Relaxed point defects in Y4Pt3Si (Pm)

Each is one defect in a periodic cell, named by the atoms that it adds and removes. Nearby atoms may have rearranged, and its site needn't be the most stable one. Unless it was free, the lattice is the bulk crystal's, which may come from another functional.

One Y vacancy (Pt18Si6Y23), relaxed in r2SCAN:
47
Lattice="-7.3546 0 5.6386 14.701 0 0.0391 0 12.8641 0" pbc="T T T"
Y 1.172 0.125 0.734
Y 1.172 4.163 0.734
Si 10.722 6.455 0.745
Y 1.314 8.576 0.744
Si 10.722 10.697 0.745
Si 3.379 2.144 0.83
Y 8.6 4.37 0.766
Si 3.348 6.34 0.826
Y 8.582 8.576 0.78
Si 3.348 10.813 0.826
Y 8.6 12.783 0.766
Pt -0.766 2.144 1.715
Pt 7.212 2.144 1.936
Pt -0.307 6.424 1.947
Pt -0.307 10.728 1.947
Pt 6.952 6.425 1.991
Pt 6.952 10.727 1.991
Y -2.296 8.576 2.095
Y 4.988 8.576 2.105
Y 5.061 0.117 2.239
Y 5.061 4.171 2.239
Y -2.314 4.428 2.154
Y -2.314 12.724 2.154
Y 2.288 6.412 3.593
Y 2.288 10.74 3.593
Pt 7.739 0.012 3.657
Pt 0.305 0.059 3.671
Y 2.302 2.144 3.663
Y 9.774 2.144 3.681
Pt 0.305 4.229 3.671
Pt 7.739 4.276 3.657
Y 9.668 6.414 3.651
Pt 0.294 8.576 3.688
Pt 7.655 8.576 3.711
Y 9.668 10.738 3.651
Y -1.35 2.144 4.86
Y -1.393 6.431 4.906
Y 6.005 6.459 4.898
Pt -3.434 8.576 4.914
Pt 3.896 8.576 4.947
Y -1.393 10.721 4.906
Y 6.005 10.693 4.898
Pt -3.447 0.007 4.962
Pt -3.447 4.281 4.962
Pt 3.905 0.011 5.098
Pt 3.905 4.277 5.098
Si 4.814 2.144 5.669
